Relaxed surfaces of SrAl2O4 (P63)

Miller indices refer to the conventional cell with roughly a = 8.9 Å, c = 8.4 Å. A slab's termination, or an adsorbate's site, needn't be the most stable one. Unless it was free, the lattice is the bulk crystal's, which may come from another functional.

A (0001) slab (24 Al, 48 O and 12 Sr atoms), relaxed in r2SCAN with the first 42 atoms held:
84
Lattice="8.9048 0 0 -4.4524 7.7118 0 0 0 30.6197" pbc="T T F"
Al -1.319 2.594 11.9
Al 2.865 5.272 11.9
Al -1.546 7.557 11.9
O 1.524 0.924 12.032
O 7.343 0.858 12.032
O 4.49 5.93 12.032
O 4.411 0.721 12.195
O 2.871 3.531 12.195
O 6.075 3.46 12.195
Al 5.956 0.124 12.805
Al 1.581 2.492 12.805
Al 5.82 5.097 12.805
O -0.008 3.224 12.882
O -1.656 6.107 12.882
O 1.665 6.093 12.882
Sr 4.452 2.571 14.197
Sr 0 0 14.382
O 6.052 0.731 14.449
O 2.059 2.105 14.449
O 5.246 4.876 14.449
Sr 0 5.141 14.519
Al 5.998 0.155 16.101
Al 1.587 2.44 16.101
Al 5.772 5.117 16.101
O -0.038 1.782 16.232
O 2.928 6.788 16.232
O -2.89 6.854 16.232
O 1.581 4.181 16.396
O -1.622 4.252 16.396
O 0.041 6.991 16.396
Al -1.367 2.615 17.005
Al 2.871 5.22 17.005
Al -1.504 7.588 17.005
O 2.788 1.619 17.082
O 6.109 1.605 17.082
O 4.461 4.488 17.082
Sr 0 5.141 18.398
Sr 0 0 18.583
O -0.793 2.836 18.649
O 2.393 5.607 18.649
O -1.6 6.981 18.649
Sr 4.452 2.571 18.719
O -0.032 1.786 7.834
O -2.89 6.846 7.834
O 2.922 6.792 7.834
Al 6.011 0.032 8.053
Al 1.475 2.49 8.053
O -1.65 4.243 8.148
O 1.603 4.162 8.148
Al 5.872 5.189 8.053
O 0.047 7.019 8.148
Al -1.344 2.603 8.606
Al 2.87 5.247 8.606
Al -1.527 7.574 8.606
O 2.791 1.603 8.654
O 6.121 1.616 8.654
O 4.445 4.493 8.654
Sr 0 5.141 10
Sr 0 0 10.222
Sr 4.452 2.571 10.345
O -0.743 2.78 10.253
O 2.416 5.678 10.253
O -1.673 6.965 10.253
Al -1.327 2.593 20.304
Al 2.87 5.266 20.304
Al -1.543 7.565 20.304
O 7.367 0.845 20.417
O 1.501 0.909 20.417
O 4.489 5.957 20.417
O 4.42 0.708 20.59
O 2.856 3.53 20.59
O 6.082 3.474 20.59
Al 5.966 0.187 21.296
Al 1.632 2.451 21.296
O 0.011 3.216 21.265
Al 5.759 5.073 21.296
O -1.672 6.094 21.265
O 1.662 6.113 21.265
Sr 0 0 22.457
Sr 0 5.141 22.64
Sr 4.452 2.571 22.766
O 6.172 0.748 22.91
O 2.015 1.993 22.91
O 5.171 4.971 22.91

A (0001) slab (24 Al, 48 O and 12 Sr atoms), relaxed in r2SCAN with the first 42 atoms held:
84
Lattice="8.9048 0 0 -4.4524 7.7118 0 0 0 30.8858" pbc="T T F"
Sr 4.452 2.571 11.9
Sr 0 0 12.085
O 6.052 0.731 12.152
O 2.059 2.105 12.152
O 5.246 4.876 12.152
Sr 0 5.141 12.222
Al 5.998 0.155 13.804
Al 1.587 2.44 13.804
Al 5.772 5.117 13.804
O -0.038 1.782 13.935
O 2.928 6.788 13.935
O -2.89 6.854 13.935
O 1.581 4.181 14.099
O -1.622 4.252 14.099
O 0.041 6.991 14.099
Al -1.367 2.615 14.708
Al 2.871 5.22 14.708
Al -1.504 7.588 14.708
O 2.788 1.619 14.785
O 6.109 1.605 14.785
O 4.461 4.488 14.785
Sr 0 5.141 16.101
Sr 0 0 16.286
Sr 4.452 2.571 16.422
O -0.793 2.836 16.352
O 2.393 5.607 16.352
O -1.6 6.981 16.352
Al -1.319 2.594 18.004
Al 2.865 5.272 18.004
Al -1.546 7.557 18.004
O 1.524 0.924 18.135
O 7.343 0.858 18.135
O 4.49 5.93 18.135
O 4.411 0.721 18.299
O 2.871 3.531 18.299
O 6.075 3.46 18.299
Al 5.956 0.124 18.909
Al 1.581 2.492 18.909
Al 5.82 5.097 18.909
O -0.008 3.224 18.985
O -1.656 6.107 18.985
O 1.665 6.093 18.985
O -0.894 2.837 7.819
O 2.443 5.519 7.819
O -1.549 7.068 7.819
Sr 0 0 8.035
Sr 0 5.141 7.957
Sr 4.452 2.571 8.299
Al -1.306 2.613 9.479
Al 2.842 5.274 9.479
Al -1.536 7.536 9.479
O 1.544 0.925 9.729
O 7.332 0.874 9.729
O 4.482 5.912 9.729
O 4.413 0.748 9.884
O 6.05 3.448 9.884
O 2.894 3.516 9.884
Al 5.957 0.12 10.511
Al 1.578 2.492 10.511
O 0.003 3.26 10.488
Al 5.822 5.099 10.511
O -1.631 6.079 10.488
O 1.627 6.084 10.488
Sr 4.452 2.571 20.39
Sr 0 0 20.503
O 6.124 0.781 20.532
O 2.067 2.018 20.532
O 5.166 4.913 20.532
Sr 0 5.141 20.667
Al 5.998 0.166 22.189
Al 1.597 2.435 22.189
Al 5.762 5.111 22.189
O -0.039 1.861 22.271
O -1.664 4.2 22.324
O 1.647 4.171 22.324
O 2.861 6.747 22.271
O -2.821 6.816 22.271
O 0.017 7.053 22.324
Al 2.972 0.011 22.745
Al 7.409 2.569 22.745
Al 2.976 5.132 22.745
O 2.766 1.619 23.154
O 6.12 1.586 23.154
O 4.472 4.507 23.154
